Relaxed structures from a DFT study of W on Zr's site in free-standing monolayer 1T-ZrS2

They can include metastable forms and reference structures, such as a clean host or a free molecule. Learned potentials proposed many of the starting structures, and made any amorphous part.

A slab (S72WZr35, charge +1, net moment 1 μB), relaxed in HSE06:
108
Lattice="22.0655 0 0 -11.0328 19.1093 0 0 0 19" pbc="T T F"
S 5.481 1.052 8.04
S 9.183 1.067 8.039
S 12.883 1.066 8.039
S 16.584 1.052 8.039
S 3.645 4.219 8.046
S 7.345 4.248 8.046
S 14.721 4.248 8.046
S 18.421 4.219 8.047
S 11.033 4.254 8.049
S -1.837 7.419 8.033
S 1.837 7.419 8.033
S 5.516 7.431 8.046
S 16.549 7.431 8.046
S -3.687 10.612 8.032
S 0 10.61 8.019
S 3.687 10.612 8.032
S -5.539 13.81 8.041
S -1.844 13.808 8.016
S 1.844 13.808 8.016
S 5.539 13.81 8.042
S -3.691 17 8.025
S 0 16.996 8.022
S 3.691 17 8.025
S 1.731 1.013 8.057
S 20.335 1.014 8.057
S -0.001 4.225 8.054
S 9.194 7.445 8.065
S 12.871 7.445 8.065
S 7.37 10.629 8.058
S 11.033 10.65 8.092
S 14.695 10.629 8.058
S 9.219 13.876 8.117
S 12.846 13.875 8.117
S -7.418 16.969 8.081
S 7.419 16.969 8.08
S 11.032 17.104 8.062
W 11.033 18.966 9.334
Zr -3.672 12.741 9.447
Zr 0 12.736 9.439
Zr 3.673 12.741 9.448
Zr 3.649 0.005 9.469
Zr 7.347 0.015 9.478
Zr 11.033 0.01 9.465
Zr 14.719 0.015 9.479
Zr 18.417 0.005 9.466
Zr -1.808 3.169 9.515
Zr 1.807 3.169 9.512
Zr 5.5 3.186 9.465
Zr 9.19 3.186 9.474
Zr 12.876 3.186 9.473
Zr 16.565 3.186 9.465
Zr 0 6.367 9.464
Zr 3.673 6.356 9.46
Zr 7.353 6.367 9.486
Zr 11.033 6.365 9.489
Zr 14.712 6.367 9.486
Zr 18.392 6.356 9.46
Zr -5.505 9.543 9.483
Zr 5.505 9.543 9.484
Zr -1.837 9.553 9.457
Zr 1.837 9.553 9.457
Zr 9.198 9.551 9.512
Zr 12.867 9.551 9.511
Zr 7.344 12.712 9.477
Zr 11.033 12.747 9.547
Zr 14.722 12.712 9.477
Zr -5.484 15.943 9.451
Zr -1.83 15.93 9.453
Zr 1.83 15.93 9.453
Zr 5.485 15.944 9.451
Zr -9.115 15.895 9.638
Zr 9.114 15.896 9.64
S 0.001 1.959 10.844
S 3.657 2.102 10.909
S 7.34 2.124 10.902
S 11.033 2.123 10.901
S 14.725 2.125 10.902
S 18.408 2.101 10.909
S -1.83 5.291 10.91
S 1.83 5.29 10.909
S 5.501 5.299 10.903
S 9.189 5.304 10.914
S 12.876 5.304 10.914
S 16.565 5.299 10.903
S -3.669 8.487 10.898
S 0 8.492 10.891
S 3.669 8.487 10.898
S 7.344 8.493 10.92
S 11.033 8.493 10.935
S 14.722 8.493 10.92
S -5.51 11.692 10.904
S -1.837 11.684 10.88
S 1.837 11.684 10.88
S 5.511 11.692 10.905
S 9.177 11.689 10.943
S 12.889 11.689 10.942
S -3.679 14.87 10.885
S 0 14.864 10.88
S 3.679 14.87 10.885
S -1.844 18.047 10.89
S 1.844 18.047 10.89
S -9.329 18.14 10.887
S -5.541 18.054 10.896
S 5.541 18.054 10.895
S 9.33 18.141 10.887
S -7.321 14.878 10.969
S 7.321 14.878 10.969
S 11.033 14.894 10.984

A slab (S72WZr35, net moment 2 μB), relaxed in HSE06:
108
Lattice="22.0655 0 0 -11.0328 19.1093 0 0 0 19" pbc="T T F"
S 20.31 1.015 8.022
S 16.569 1.056 8.043
S 0.022 4.23 8.045
S 18.405 4.235 8.044
S 7.381 16.978 8.043
S 1.743 1.002 8.096
S 5.479 1.047 8.095
S 9.184 1.059 8.075
S 12.877 1.06 8.065
S 3.662 4.221 8.067
S 7.348 4.242 8.074
S 11.033 4.246 8.069
S 14.719 4.243 8.058
S -1.833 7.426 8.058
S 1.841 7.422 8.062
S 5.515 7.425 8.068
S 9.193 7.434 8.075
S 12.874 7.434 8.069
S 16.555 7.43 8.065
S -3.678 10.622 8.068
S -0.002 10.616 8.062
S 3.682 10.615 8.061
S 7.362 10.625 8.068
S 11.034 10.629 8.074
S 14.709 10.63 8.074
S -5.527 13.821 8.081
S -1.845 13.807 8.072
S 1.839 13.806 8.062
S 5.527 13.806 8.062
S 9.21 13.83 8.066
S 12.866 13.844 8.096
S -7.394 17.01 8.104
S -3.698 16.988 8.082
S -0.004 16.987 8.069
S 3.685 16.986 8.057
S 11.039 17.102 8.095
Zr 18.459 0.006 9.439
Zr 20.26 3.121 9.441
Zr 7.331 0.001 9.508
Zr 11.034 0.001 9.499
Zr 14.737 0.001 9.489
W 22.063 0 9.503
Zr 1.835 3.173 9.496
Zr 5.513 3.17 9.504
Zr 9.196 3.18 9.499
Zr 12.881 3.18 9.494
Zr 16.57 3.176 9.472
Zr -3.662 6.348 9.49
Zr -0.008 6.355 9.491
Zr 3.676 6.366 9.496
Zr 7.356 6.366 9.507
Zr 11.038 6.369 9.502
Zr 14.721 6.368 9.493
Zr -5.515 9.556 9.498
Zr -1.842 9.551 9.498
Zr 1.836 9.552 9.488
Zr 5.518 9.556 9.495
Zr 9.201 9.56 9.507
Zr 12.878 9.559 9.498
Zr -3.686 12.744 9.506
Zr -0.002 12.742 9.495
Zr 3.68 12.746 9.486
Zr 7.359 12.745 9.496
Zr -7.366 12.764 9.508
Zr 11.046 12.755 9.505
Zr -5.534 15.937 9.529
Zr -1.845 15.931 9.507
Zr 1.841 15.931 9.498
Zr 5.524 15.942 9.49
Zr 9.202 15.935 9.493
Zr -9.224 15.991 9.56
Zr -7.424 19.107 9.557
S 0 2.012 10.903
S 7.349 2.126 10.939
S 11.039 2.125 10.93
S 14.734 2.123 10.918
S 18.43 2.1 10.896
S -1.829 5.268 10.902
S 1.828 5.281 10.927
S 5.508 5.306 10.931
S 9.196 5.306 10.934
S 12.881 5.305 10.927
S 16.563 5.291 10.918
S -3.673 8.482 10.923
S 0.003 8.482 10.921
S 3.675 8.487 10.924
S 7.352 8.497 10.932
S 11.037 8.496 10.934
S 14.714 8.49 10.929
S -5.519 11.68 10.933
S -1.837 11.677 10.929
S 1.844 11.677 10.92
S 5.522 11.686 10.924
S 9.193 11.689 10.931
S 12.868 11.684 10.939
S -3.683 14.867 10.941
S 0.004 14.864 10.929
S 3.69 14.868 10.921
S 7.375 14.89 10.925
S -1.841 18.052 10.934
S 1.853 18.052 10.923
S 5.558 18.062 10.901
S 9.291 18.106 10.902
S 3.655 2.135 10.951
S -7.369 14.876 10.956
S 11.011 14.88 10.95
S -9.275 18.096 10.978
S -5.533 18.057 10.956

A slab (S72WZr35, charge +2), relaxed in rev-vdW-DF2:
108
Lattice="21.9866 0 0 -10.9933 19.041 0 0 0 19" pbc="T T F"
S -1.845 7.372 8.013
S 1.846 7.372 8.013
S -3.688 10.564 8
S 0 10.563 7.967
S 3.689 10.564 8
S -5.531 13.757 8.013
S -1.845 13.76 7.967
S 1.846 13.76 7.967
S 5.532 13.756 8.013
S -3.685 16.954 8.014
S 0 16.954 8.001
S 3.686 16.954 8.013
S 1.739 1.005 8.122
S 5.413 1.03 8.115
S 16.574 1.032 8.114
S 20.246 1.007 8.116
S 9.149 1.072 8.054
S 12.839 1.072 8.054
S 0 4.161 8.13
S 3.598 4.172 8.117
S 7.307 4.219 8.089
S 10.994 4.229 8.082
S 14.68 4.219 8.089
S 18.389 4.172 8.117
S 5.503 7.387 8.053
S 9.159 7.406 8.081
S 12.828 7.406 8.081
S 16.484 7.387 8.053
S 7.348 10.582 8.052
S 10.994 10.603 8.088
S 14.639 10.582 8.053
S 9.181 13.837 8.113
S 12.807 13.838 8.114
S -7.388 16.959 8.127
S 7.388 16.959 8.125
S 10.995 17.028 8.107
W 10.988 19.03 9.203
Zr 0.001 6.388 9.435
Zr -1.834 9.531 9.43
Zr 1.835 9.53 9.43
Zr -3.656 12.687 9.43
Zr 0 12.693 9.392
Zr 3.656 12.686 9.43
Zr -5.459 15.847 9.434
Zr 5.46 15.847 9.432
Zr -1.821 15.864 9.431
Zr 1.822 15.864 9.431
Zr 7.352 0.021 9.493
Zr 10.993 0.002 9.502
Zr 14.634 0.021 9.493
Zr 5.485 3.168 9.54
Zr 9.16 3.182 9.536
Zr 12.827 3.182 9.536
Zr 16.502 3.169 9.54
Zr 7.335 6.341 9.535
Zr 10.993 6.346 9.524
Zr 14.652 6.342 9.535
Zr 3.693 6.355 9.491
Zr 18.294 6.357 9.49
Zr -5.496 9.519 9.501
Zr 5.497 9.518 9.501
Zr 9.169 9.517 9.535
Zr 12.818 9.517 9.535
Zr 7.333 12.661 9.491
Zr 10.994 12.705 9.54
Zr 14.654 12.662 9.49
Zr 1.811 3.248 9.691
Zr -1.811 3.25 9.692
Zr -9.082 15.843 9.686
Zr 9.083 15.842 9.682
Zr -7.274 18.986 9.686
Zr 7.271 18.987 9.681
S -0.001 1.907 10.916
S -3.641 8.471 10.924
S 0 8.474 10.892
S 3.642 8.471 10.923
S -1.82 11.643 10.872
S 1.821 11.643 10.872
S -5.478 11.652 10.924
S 5.479 11.653 10.923
S -3.655 14.804 10.892
S 0.001 14.796 10.872
S 3.656 14.804 10.891
S -1.836 17.959 10.925
S 1.838 17.959 10.924
S -9.345 18.086 10.912
S 9.347 18.088 10.91
S 3.65 2.105 11.033
S 7.322 2.098 10.975
S 10.994 2.099 10.967
S 14.665 2.097 10.975
S 18.338 2.103 11.031
S -1.806 5.338 11.004
S 1.807 5.337 11.003
S 5.478 5.293 10.974
S 9.158 5.288 10.984
S 12.829 5.288 10.984
S 16.51 5.293 10.975
S 7.314 8.471 10.966
S 10.994 8.466 10.984
S 14.673 8.471 10.966
S 9.148 11.651 10.974
S 12.839 11.651 10.974
S -7.275 14.809 11.003
S 7.277 14.81 11.001
S 10.992 14.83 11.029
S -5.47 17.937 11.002
S 5.472 17.937 11.001

A slab (S72WZr35, charge +1, net moment 1 μB), relaxed in rev-vdW-DF2:
108
Lattice="21.9866 0 0 -10.9933 19.041 0 0 0 19" pbc="T T F"
S 16.52 1.063 8.044
S 0.008 4.185 8.042
S -1.835 7.384 8.035
S 1.836 7.382 8.037
S -3.675 10.572 8.034
S -0.002 10.569 8.021
S 3.674 10.569 8.031
S -5.516 13.759 8.035
S -1.841 13.755 8.021
S 1.836 13.754 8.016
S 5.515 13.754 8.025
S 9.181 13.776 8.044
S -3.682 16.94 8.037
S -0.003 16.938 8.031
S 3.675 16.94 8.025
S 7.363 16.944 8.017
S -7.365 16.955 8.043
S 1.707 0.985 8.094
S 20.279 0.987 8.062
S 5.453 1.058 8.07
S 9.147 1.066 8.062
S 12.833 1.066 8.057
S 3.644 4.194 8.069
S 7.313 4.222 8.086
S 10.991 4.232 8.082
S 14.669 4.224 8.075
S 18.342 4.201 8.056
S 5.497 7.389 8.062
S 9.161 7.403 8.082
S 12.823 7.404 8.079
S 16.489 7.392 8.06
S 7.34 10.581 8.057
S 10.993 10.591 8.076
S 14.646 10.584 8.06
S 12.809 13.785 8.056
S 10.994 17.069 8.063
W 0.001 0.001 9.503
Zr 7.329 0 9.505
Zr 10.994 0 9.5
Zr 14.658 -0.001 9.495
Zr 18.324 0.005 9.472
Zr -1.824 3.157 9.496
Zr 1.828 3.175 9.522
Zr 5.491 3.17 9.545
Zr 9.16 3.175 9.532
Zr 12.827 3.174 9.527
Zr 16.495 3.173 9.524
Zr -3.661 6.34 9.502
Zr -0.004 6.342 9.475
Zr 3.664 6.347 9.504
Zr 7.329 6.345 9.532
Zr 10.994 6.348 9.537
Zr 14.659 6.347 9.524
Zr -5.497 9.52 9.501
Zr -1.834 9.519 9.477
Zr 1.83 9.519 9.472
Zr 5.496 9.521 9.5
Zr 9.162 9.521 9.527
Zr 12.826 9.522 9.524
Zr -7.333 12.7 9.502
Zr -3.667 12.693 9.478
Zr -0.001 12.693 9.463
Zr 3.663 12.695 9.468
Zr 7.328 12.695 9.496
Zr 10.995 12.699 9.525
Zr -9.171 15.882 9.497
Zr -5.503 15.867 9.475
Zr -1.834 15.866 9.473
Zr 1.833 15.866 9.468
Zr 5.502 15.871 9.457
Zr 9.166 15.867 9.473
Zr -7.329 19.036 9.523
S -0.002 1.971 10.935
S -1.815 5.254 10.943
S 0 8.448 10.925
S -3.653 8.457 10.942
S 3.652 8.459 10.943
S -5.496 11.649 10.942
S -1.83 11.637 10.922
S 1.832 11.638 10.918
S 5.495 11.651 10.938
S -7.351 14.842 10.944
S -3.677 14.817 10.925
S 0.001 14.809 10.918
S 3.679 14.818 10.914
S 7.35 14.847 10.929
S -1.841 17.974 10.943
S 1.844 17.974 10.938
S 5.539 17.983 10.928
S -9.287 18.054 10.936
S 9.283 18.054 10.904
S 3.629 2.096 10.981
S 7.317 2.1 10.975
S 10.995 2.102 10.969
S 14.675 2.1 10.963
S 18.359 2.086 10.955
S 1.812 5.263 10.954
S 5.477 5.287 10.975
S 9.155 5.286 10.984
S 12.833 5.285 10.98
S 16.508 5.281 10.966
S 7.318 8.471 10.969
S 10.994 8.471 10.98
S 14.667 8.468 10.968
S 9.156 11.659 10.963
S 12.828 11.656 10.967
S 10.986 14.856 10.955
S -5.53 17.979 10.955

A slab (S72WZr35, net moment 2 μB), relaxed in rev-vdW-DF2:
108
Lattice="21.9866 0 0 -10.9933 19.041 0 0 0 19" pbc="T T F"
S 16.52 1.046 8.035
S 20.251 0.998 8.014
S 12.831 1.052 8.049
S 0.02 4.205 8.017
S 3.647 4.206 8.049
S 14.674 4.222 8.042
S 18.344 4.207 8.028
S -1.828 7.4 8.029
S 1.838 7.394 8.04
S 16.494 7.405 8.044
S -0.004 10.58 8.04
S 3.675 10.576 8.049
S 1.832 13.758 8.048
S 3.673 16.923 8.044
S 7.361 16.917 8.031
S 1.717 0.994 8.064
S 5.456 1.047 8.077
S 9.147 1.054 8.066
S 7.318 4.229 8.068
S 10.992 4.234 8.06
S 5.497 7.399 8.065
S 9.16 7.409 8.08
S 12.822 7.409 8.062
S -3.67 10.589 8.056
S 7.337 10.584 8.071
S 10.989 10.593 8.081
S 14.65 10.594 8.071
S -5.513 13.77 8.076
S -1.847 13.761 8.066
S 5.51 13.755 8.052
S 9.177 13.78 8.063
S 12.811 13.79 8.089
S -7.378 16.949 8.074
S -3.688 16.927 8.074
S -0.009 16.923 8.061
S 10.99 17.053 8.071
Zr 3.59 0.002 9.541
Zr 7.299 0.001 9.521
Zr 10.993 0 9.506
Zr 14.688 0.001 9.494
W 21.982 0.002 9.502
Zr -1.792 3.108 9.453
Zr 1.827 3.165 9.492
Zr 5.489 3.157 9.512
Zr 9.162 3.166 9.508
Zr 12.838 3.165 9.491
Zr 16.519 3.157 9.484
Zr -3.649 6.321 9.48
Zr -0.011 6.332 9.478
Zr 3.662 6.343 9.504
Zr 7.329 6.34 9.527
Zr 11 6.343 9.523
Zr 14.672 6.34 9.49
Zr -5.497 9.521 9.505
Zr -1.839 9.518 9.496
Zr 1.826 9.518 9.483
Zr 5.496 9.52 9.516
Zr 9.167 9.523 9.537
Zr 12.832 9.523 9.517
Zr -7.344 12.72 9.528
Zr -3.678 12.701 9.525
Zr -0.006 12.697 9.496
Zr 3.664 12.701 9.492
Zr 7.33 12.696 9.512
Zr 11.004 12.708 9.532
Zr -5.525 15.884 9.533
Zr -1.845 15.876 9.527
Zr 1.83 15.875 9.507
Zr 5.502 15.885 9.497
Zr 9.163 15.872 9.506
Zr 7.405 19.038 9.46
Zr 12.786 15.93 9.552
S 0.004 1.99 10.931
S 14.683 2.113 10.942
S 18.375 2.088 10.933
S -1.819 5.248 10.918
S 1.814 5.256 10.943
S 16.509 5.271 10.938
S -3.658 8.446 10.94
S 0.002 8.445 10.933
S 1.833 11.632 10.94
S 3.678 14.815 10.947
S 1.846 17.987 10.948
S 5.54 17.995 10.931
S 9.276 18.048 10.938
S 3.63 2.122 10.971
S 7.317 2.118 10.969
S 11.002 2.117 10.954
S 5.481 5.283 10.963
S 9.162 5.282 10.97
S 12.842 5.28 10.951
S 3.653 8.454 10.952
S 7.321 8.463 10.975
S 11 8.462 10.977
S 14.664 8.453 10.957
S -5.502 11.636 10.968
S -1.83 11.631 10.953
S 5.498 11.647 10.958
S 12.821 11.643 10.981
S 9.156 11.65 10.975
S -7.354 14.833 10.983
S -3.681 14.819 10.975
S 0.002 14.808 10.958
S 7.35 14.84 10.958
S 10.972 14.839 10.986
S -9.26 18.044 10.986
S -5.531 17.997 10.977
S -1.839 17.99 10.966

A slab (S72WZr35, charge -1, net moment 3 μB), relaxed in rev-vdW-DF2:
108
Lattice="21.9866 0 0 -10.9933 19.041 0 0 0 19" pbc="T T F"
S 1.738 1.005 8.023
S 5.459 1.049 8.045
S 16.527 1.049 8.044
S 20.249 1.004 8.024
S 9.15 1.059 8.043
S 12.836 1.059 8.044
S 0.001 4.194 8.034
S 3.637 4.205 8.046
S 7.317 4.226 8.049
S 14.669 4.226 8.048
S 18.349 4.205 8.045
S -1.825 7.385 8.037
S 1.825 7.385 8.037
S 5.492 7.396 8.047
S 16.494 7.396 8.046
S -3.668 10.576 8.03
S 0 10.569 8.023
S 3.669 10.576 8.03
S 7.335 10.587 8.048
S 14.652 10.588 8.048
S -5.511 13.768 8.037
S -1.84 13.757 8.022
S 1.84 13.756 8.022
S 5.511 13.769 8.036
S 9.172 13.788 8.048
S 12.815 13.789 8.049
S -7.362 16.945 8.035
S -3.686 16.929 8.035
S 0 16.93 8.027
S 3.686 16.93 8.034
S 7.363 16.945 8.034
S 10.994 17.033 8.025
S 10.993 4.233 8.055
S 9.161 7.406 8.057
S 12.825 7.406 8.057
S 10.993 10.592 8.052
W 0.002 0.001 9.5
Zr 3.566 0 9.5
Zr 7.287 0.001 9.49
Zr 10.993 0.001 9.486
Zr 14.698 0.001 9.491
Zr 18.417 0.001 9.498
Zr -1.785 3.09 9.499
Zr 1.783 3.091 9.5
Zr 5.463 3.155 9.485
Zr 9.15 3.165 9.496
Zr 12.835 3.166 9.497
Zr 16.521 3.157 9.484
Zr -3.643 6.312 9.492
Zr 0 6.31 9.504
Zr 3.644 6.312 9.494
Zr 7.316 6.342 9.499
Zr 10.993 6.348 9.512
Zr 14.67 6.343 9.498
Zr -5.497 9.521 9.49
Zr -1.835 9.508 9.481
Zr 1.834 9.507 9.48
Zr 5.497 9.521 9.491
Zr 9.159 9.534 9.501
Zr 12.828 9.535 9.5
Zr -7.348 12.731 9.496
Zr -3.677 12.7 9.48
Zr 0 12.694 9.463
Zr 3.677 12.698 9.48
Zr 7.351 12.73 9.493
Zr 10.993 12.732 9.489
Zr -5.53 15.888 9.503
Zr -1.844 15.877 9.478
Zr 1.841 15.877 9.477
Zr 5.527 15.886 9.502
Zr 9.207 15.954 9.501
Zr 12.775 15.951 9.501
S 7.312 2.113 10.946
S 10.993 2.112 10.946
S 14.675 2.113 10.946
S -1.823 5.257 10.945
S 1.823 5.257 10.947
S 5.485 5.275 10.948
S 16.501 5.275 10.947
S -3.659 8.456 10.935
S 0 8.454 10.933
S 3.659 8.457 10.935
S 14.662 8.464 10.95
S -5.499 11.644 10.936
S -1.831 11.638 10.92
S 1.831 11.638 10.92
S 5.499 11.645 10.935
S -7.351 14.834 10.947
S -3.671 14.815 10.932
S 0 14.809 10.919
S 3.672 14.816 10.931
S 7.352 14.835 10.945
S -5.528 17.992 10.945
S -1.841 17.983 10.932
S 1.84 17.982 10.932
S 5.529 17.993 10.944
S 0 2.008 10.977
S 3.635 2.099 10.962
S 18.352 2.1 10.961
S 9.154 5.285 10.953
S 12.832 5.285 10.953
S 7.325 8.465 10.95
S 10.993 8.47 10.955
S 9.167 11.653 10.95
S 12.819 11.653 10.951
S 10.994 14.845 10.964
S -9.254 18.038 10.978
S 9.254 18.039 10.975
